Relaxed structures from a DFT study of the gas-phase ligand exchange B(CH3)3 + BH3 → BH(CH3)2 + BH2CH3

They can include metastable forms and fragments. Learned potentials proposed many of the starting structures.

The products' complex (2 B, 3 C and 12 H atoms, singlet), relaxed in ωB97X-D3(BJ):
17
pbc="F F F"
C -1.506 -0.622 -0.65
H -1.547 -1.639 -1.075
H -2.121 0.012 -1.311
H -1.992 -0.65 0.336
B -0.008 -0.098 -0.638
C 0.823 -0.011 -1.987
H 0.308 0.642 -2.712
H 1.848 0.37 -1.857
H 0.888 -1.005 -2.46
C 0.076 0.372 2.314
H -0.961 0.005 2.296
H 0.067 1.381 2.76
H 0.647 -0.266 3.009
B 0.78 0.406 0.895
H 1.913 0.784 0.78
H 0.073 1.073 0.014
H 0.711 -0.755 0.288

An intermediate (2 B, 3 C and 12 H atoms, singlet), relaxed in ωB97X-D3(BJ):
17
pbc="F F F"
C 0.183 -0.226 1.435
H 1.177 0.151 1.142
H 0.288 -1.28 1.703
H -0.034 0.388 2.321
B 0.004 0.028 -0.344
C 0.527 1.445 -0.854
H 0.194 2.288 -0.229
H 0.161 1.631 -1.878
H 1.628 1.471 -0.908
C 0.514 -1.303 -1.056
H 1.607 -1.412 -0.958
H 0.302 -1.256 -2.137
H 0.046 -2.22 -0.666
B -1.394 0.054 0.793
H -2.055 -0.907 1.068
H -1.821 1.142 1.062
H -1.328 0.007 -0.492
